Relaxed structures: Nb(110) on N-ended Ta2N(0001) (ε-Fe2N structure)

The metal film is strained to fit the substrate, and the learned potential PET-MAD placed it. DFT then relaxed the substrate's upper half and the film's two nearest planes, with the rest of the film rigid.

The substrate's slab alone (24 N and 48 Ta atoms), relaxed in r2SCAN+rVV10:
72
Lattice="5.2789 0 0 0 18.2868 0 0 0 28.149" pbc="T T F"
Ta 1.843 -0.001 5.504
Ta 4.36 1.595 5.501
Ta 1.722 2.978 5.5
Ta 4.483 4.571 5.504
Ta 1.721 6.167 5.501
Ta 4.362 7.549 5.5
Ta 1.843 9.143 5.504
Ta 4.36 10.738 5.501
Ta 1.722 12.121 5.5
Ta 4.482 13.714 5.504
Ta 1.721 15.31 5.501
Ta 4.362 16.693 5.5
N 0.001 0 6.625
N 2.64 4.572 6.625
N 0.001 9.144 6.625
N 2.64 13.715 6.625
Ta 3.531 0 7.868
Ta 0.874 1.514 7.87
Ta 3.513 3.058 7.87
Ta 0.892 4.572 7.868
Ta 3.513 6.085 7.87
Ta 0.874 7.63 7.87
Ta 3.531 9.143 7.868
Ta 0.874 10.657 7.87
Ta 3.513 12.202 7.87
Ta 0.892 13.715 7.868
Ta 3.513 15.229 7.87
Ta 0.874 16.773 7.87
N 2.639 1.524 9.115
N 0 3.048 9.115
N 0 6.096 9.115
N 2.639 7.62 9.115
N 2.639 10.667 9.115
N 0 12.191 9.115
N 0 15.239 9.115
N 2.639 16.763 9.115
Ta 1.771 0 10.378
Ta 4.394 1.532 10.377
Ta 1.755 3.04 10.377
Ta 4.41 4.572 10.378
Ta 1.755 6.103 10.377
Ta 4.394 7.612 10.377
Ta 1.771 9.143 10.378
Ta 4.394 10.675 10.377
Ta 1.755 12.183 10.377
Ta 4.41 13.715 10.378
Ta 1.755 15.247 10.377
Ta 4.394 16.755 10.377
N 0 0 11.552
N 2.64 4.571 11.552
N 0 9.143 11.552
N 2.64 13.715 11.552
Ta 3.473 0 12.803
Ta 0.903 1.563 12.803
Ta 3.542 3.008 12.803
Ta 0.834 4.572 12.803
Ta 3.542 6.135 12.803
Ta 0.903 7.58 12.803
Ta 3.473 9.143 12.803
Ta 0.903 10.706 12.803
Ta 3.542 12.151 12.803
Ta 0.834 13.715 12.803
Ta 3.542 15.278 12.803
Ta 0.903 16.723 12.803
N 2.639 1.524 13.729
N 0 3.048 13.728
N 0 6.096 13.729
N 2.64 7.62 13.728
N 2.639 10.667 13.729
N 0 12.191 13.728
N 0 15.239 13.729
N 2.64 16.763 13.728

The strained film alone (52 Nb atoms), relaxed in r2SCAN+rVV10:
52
Lattice="5.2789 0 0 0 18.2868 0 0 0 28.149" pbc="T T F"
Nb 2.887 0.752 15.852
Nb 0.045 2.158 15.852
Nb 2.481 3.565 15.852
Nb 4.918 4.972 15.852
Nb 2.075 6.378 15.852
Nb 4.512 7.785 15.852
Nb 1.669 9.192 15.852
Nb 4.106 10.598 15.852
Nb 1.263 12.005 15.852
Nb 3.7 13.412 15.852
Nb 0.857 14.818 15.852
Nb 3.293 16.225 15.852
Nb 0.451 17.632 15.852
Nb 4.307 0.049 18.156
Nb 1.465 1.456 18.156
Nb 3.901 2.863 18.156
Nb 1.059 4.269 18.156
Nb 3.495 5.676 18.156
Nb 0.653 7.083 18.156
Nb 3.089 8.489 18.156
Nb 0.247 9.896 18.156
Nb 2.683 11.303 18.156
Nb 5.12 12.709 18.156
Nb 2.277 14.116 18.156
Nb 4.713 15.523 18.156
Nb 1.871 16.929 18.156
Nb 2.886 0.753 20.534
Nb 0.043 2.16 20.534
Nb 2.479 3.567 20.534
Nb 4.916 4.973 20.534
Nb 2.073 6.38 20.534
Nb 4.51 7.787 20.534
Nb 1.667 9.193 20.534
Nb 4.104 10.6 20.534
Nb 1.261 12.007 20.534
Nb 3.698 13.413 20.534
Nb 0.855 14.82 20.534
Nb 3.292 16.227 20.534
Nb 0.449 17.634 20.534
Nb 4.307 0.05 22.864
Nb 1.464 1.457 22.864
Nb 3.901 2.863 22.864
Nb 1.058 4.27 22.864
Nb 3.495 5.677 22.864
Nb 0.652 7.083 22.864
Nb 3.089 8.49 22.864
Nb 0.246 9.897 22.864
Nb 2.683 11.303 22.864
Nb 5.119 12.71 22.864
Nb 2.276 14.117 22.864
Nb 4.713 15.524 22.864
Nb 1.87 16.93 22.864
